Relaxed structures from a DFT study of the aqueous cleavage of the Si-H bond of Si(OH)2F-H by F⁻; 3 further explicit waters

They can include metastable forms and fragments. Learned potentials proposed many of the starting structures.

The reactants' complex (2 F, 9 H, 5 O and 1 Si atoms, charge -1, singlet), relaxed in B3LYP-D4 in a continuum of water:
17
pbc="F F F"
O -0.129 -0.849 -1.964
Si -1.623 -0.75 -1.34
O -1.948 0.57 -0.468
F -1.841 -2.054 -0.382
H -2.597 -0.867 -2.43
F -0.561 1.235 1.495
O 1.571 2.131 0.291
O 1.94 -0.541 -0.351
O 0.515 -1.101 1.967
H 0.681 -0.739 -1.376
H -1.386 0.849 0.339
H 0.731 1.864 0.758
H 1.284 2.68 -0.454
H 1.94 0.437 -0.217
H 1.534 -0.875 0.485
H 0.059 -0.224 1.85
H -0.169 -1.766 1.796

The products' complex (2 F, 9 H, 5 O and 1 Si atoms, charge -1, singlet), relaxed in B3LYP-D4 in a continuum of water:
17
pbc="F F F"
O -0.847 -1.667 -1.658
Si -0.464 -0.543 -0.476
O 0.582 0.735 -0.811
F -1.832 0.437 -0.928
H -0.926 1.14 -4.185
F 0.866 -1.487 -0.016
O -1.082 -0.699 1.086
O 2.216 1.358 1.401
O 0.675 -0.26 3.146
H 1.703 1.178 0.584
H 0.125 1.529 -1.123
H 0.024 -0.478 2.434
H 1.759 0.813 2.078
H -1.632 -1.426 -2.169
H -0.362 0.697 -3.929
H 1.113 -1.1 3.347
H -1.917 -0.227 1.221

An intermediate (2 F, 9 H, 5 O and 1 Si atoms, charge -1, singlet), relaxed in B3LYP-D4 in a continuum of water:
17
pbc="F F F"
O -0.597 -1.965 0.151
Si -0.81 -1.011 -1.222
O 0.375 0.127 -1.614
F -0.023 -2.207 -2.217
H -2.034 -1.132 -2.042
F -1.594 0.181 -0.238
O -0.452 1.719 1.735
O 0.323 -0.884 2.574
O 1.634 2.025 -0.082
H -0.14 -2.799 -0.034
H 1.046 -0.225 -2.218
H -0.992 1.23 1.081
H 0.34 1.966 1.204
H 0.009 -1.307 1.744
H 0.114 0.063 2.428
H 1.18 1.366 -0.663
H 1.621 2.853 -0.586

An intermediate (2 F, 9 H, 5 O and 1 Si atoms, charge -1, singlet), relaxed in B3LYP-D4 in a continuum of water:
17
pbc="F F F"
O -1.585 1.206 -0.623
Si -0.363 2.198 -0.335
O 1.1 1.743 -0.793
F -0.378 2.599 1.223
H 0.348 -2.115 0.21
F -0.658 3.602 -1.057
O -0.451 -0.721 2.17
O 2.147 -0.582 -0.366
O -1.209 -1.221 -1.426
H -1.446 0.251 -0.942
H 1.494 0.826 -0.6
H -0.138 -1.289 1.408
H -0.414 -1.31 2.938
H 1.41 -1.245 -0.113
H 2.735 -0.56 0.406
H -2.023 -1.744 -1.357
H -0.569 -1.636 -0.743
